Relaxed surfaces of AuInTe2 (I-42d)

Miller indices refer to the conventional cell with roughly a = 6.4 Å, c = 12.8 Å. A slab's termination, or an adsorbate's site, needn't be the most stable one. Unless it was free, the lattice is the bulk crystal's, which may come from another functional.

A (101) slab (8 Au, 8 In and 16 Te atoms), relaxed in r2SCAN+rVV10 with the first 12 atoms held:
32
Lattice="6.4011 0 0 -3.2006 7.1546 0 0 0 36.5973" pbc="T T F"
Au 0 7.153 14.326
Te -1.6 5.043 14.969
In 0 2.859 15.757
Te 4.719 0.713 16.473
In 3.201 5.721 17.189
Te 1.6 3.538 17.977
Au 3.201 1.428 18.62
Te -1.518 6.436 19.335
Au 0 4.289 20.051
Te 4.801 2.179 20.694
In 3.201 7.15 21.482
Te 1.518 5.004 22.198
Te 1.258 4.957 7.507
Au 3.104 6.612 8.28
Au 2.98 3.741 9.069
Te 1.804 0.935 9.228
In 0.081 5.75 9.914
Te -1.574 3.646 10.901
In 0.053 1.364 11.386
Te 1.587 6.417 12.224
Au 3.099 4.308 12.974
Te 1.653 2.12 13.602
In 3.285 2.946 22.925
Te 1.826 0.594 23.557
Au 0.063 5.512 24.614
Te -1.447 3.384 25.133
Au 0.862 1.434 25.869
Te 1.92 6.615 26.229
In 3.246 4.294 27.238
In -0.472 7.072 27.557
Te 1.502 2.358 28.262
Te -1.397 5.105 29.198

A (213) slab (10 Au, 10 In and 20 Te atoms), relaxed in r2SCAN+rVV10 with the first 14 atoms held:
40
Lattice="7.8379 0 0 2.6139 14.0727 0 0 0 25.8978" pbc="T T F"
In 5.224 7.765 11.002
Te 7.803 12.418 11.36
In 9.143 9.948 11.597
Te 1.271 0.417 11.924
Au 5.224 12.132 12.191
Te 5.256 2.626 12.427
Au 6.529 0.243 12.785
Te 1.337 4.921 13.052
In 2.61 2.427 13.379
Te 5.19 7.08 13.737
In 6.529 4.611 13.974
Te 9.109 9.152 14.301
Au 2.61 6.794 14.568
Te 5.256 11.361 14.804
Te 6.522 11.376 6.92
Te 2.571 13.495 7.598
Te 3.934 1.652 8.347
Au 4.296 11.633 8.344
Au 7.331 9.526 8.492
In 7.787 13.21 8.606
Te 7.713 3.706 8.86
In 1.267 1.313 9.208
Te 3.932 5.901 9.387
Au 5.177 3.602 9.878
Au 1.588 5.037 10.315
Te 7.969 7.759 10.253
Te 3.943 10.286 10.657
Au 6.451 8.861 15.392
Te 8.933 13.661 15.446
In 2.6 11.309 15.711
Au 0.424 1.204 16.065
Te 2.998 1.685 16.071
Au 4.424 3.884 16.606
In 8.225 6.63 16.591
Te 7.083 3.99 16.658
In 6.403 12.882 17.215
Te 3.107 6.119 17.356
In 4.504 8.552 17.421
Te 7.206 8.764 18.106
Te 2.969 10.597 18.37

A (103) slab (12 Au, 12 In and 24 Te atoms), relaxed in r2SCAN+rVV10 with the first 18 atoms held:
48
Lattice="6.4011 0 0 0 23.0771 0 0 0 24.9895" pbc="T T F"
Te 1.518 2.215 10.72
Te 4.719 13.753 10.72
In 3.201 4.434 11.164
In 0 15.972 11.164
Te 1.6 6.721 11.562
Te 4.801 18.259 11.562
Au 3.201 8.871 12.051
Au 0 20.41 12.051
Te 1.682 11.09 12.495
Te 4.883 22.629 12.495
Au 0 1.77 12.938
Au 3.201 13.309 12.938
Te 4.801 3.921 13.428
Te 1.6 15.46 13.428
In 0 6.208 13.826
In 3.201 17.746 13.826
Te 4.719 8.427 14.27
Te 1.518 19.965 14.27
Te 2.342 6.934 7.738
Te 4.33 0.188 7.809
Te 1.756 11.645 8.091
In 4.902 20.126 8.423
Te 4.306 5.056 8.593
Te 1.428 16.409 8.797
Au 6.109 1.57 9.004
Au 2.497 14.029 9.082
Au 0.044 6.475 9.151
In 2.843 9.327 9.213
Au 2.8 18.532 9.749
Te 1.374 20.797 9.709
Te 5.385 9.017 10.171
In 0.027 11.648 10.292
In 3.092 22.937 10.269
In 6.292 10.782 14.72
In 3.228 22.071 14.698
Te 2.185 1.625 14.818
Au 6.001 15.187 15.241
Te 4.575 12.922 15.281
In 6.044 1.315 15.777
Au 3.245 4.166 15.839
Au 5.698 19.69 15.907
Au 2.909 9.072 15.986
Te 4.629 17.31 16.192
Te 1.105 5.586 16.396
In 1.701 13.593 16.567
Te 4.957 22.074 16.899
Te 1.13 10.453 17.18
Te 5.542 3.707 17.251

A (215) slab (12 Au, 12 In and 24 Te atoms), relaxed in r2SCAN+rVV10 with the first 18 atoms held:
48
Lattice="11.9742 0 0 -3.4194 11.4756 0 0 0 25.5011" pbc="T T F"
Au 7.698 8.544 10.699
Te 0.833 3.888 10.986
Au 10.263 4.846 11.176
Te 3.486 0.171 11.39
In 0.854 1.148 11.653
Te 2.588 7.844 11.843
In 0 8.926 12.13
Te 5.065 4.166 12.393
Au 2.565 5.229 12.607
Te 7.674 0.573 12.894
Au 5.13 1.531 13.084
Te 6.908 8.332 13.298
In 4.276 9.309 13.561
Te 9.429 4.53 13.751
In 6.841 5.612 14.038
Te -0.067 0.852 14.301
Au 9.407 1.914 14.515
Te -0.878 8.734 14.802
Te -0.683 10.566 6.612
Te 1.99 6.852 7.392
Au -2.676 11.033 8.143
Te 4.469 2.86 8.205
In -0.017 8.543 8.379
Te 3.47 10.707 8.439
In 2.445 4.567 8.847
Au 0.837 11.273 8.8
Te 6.168 7.193 8.93
Te 8.737 3.508 9.343
Au 3.673 8.109 9.334
In 6.156 4.541 9.76
In 8.339 0.859 10.112
Te 7.599 11.19 10.062
Te -1.706 7.514 10.408
Te 1.749 4.754 15.133
Au 8.241 9.765 15.27
In -0.784 5.957 15.556
Au 1.286 10.103 15.646
Te 4.41 1.259 15.73
In 6.921 2.416 16.059
Au 3.827 6.062 16.071
Te 3.573 8.795 16.254
In 1.361 2.151 16.762
Te 6.257 5.173 16.758
In 5.917 10.3 16.85
Te 9.24 1.58 17.368
Au 8.475 6.54 17.619
Te 8.175 9.141 17.907
Te -1.425 5.063 18.085
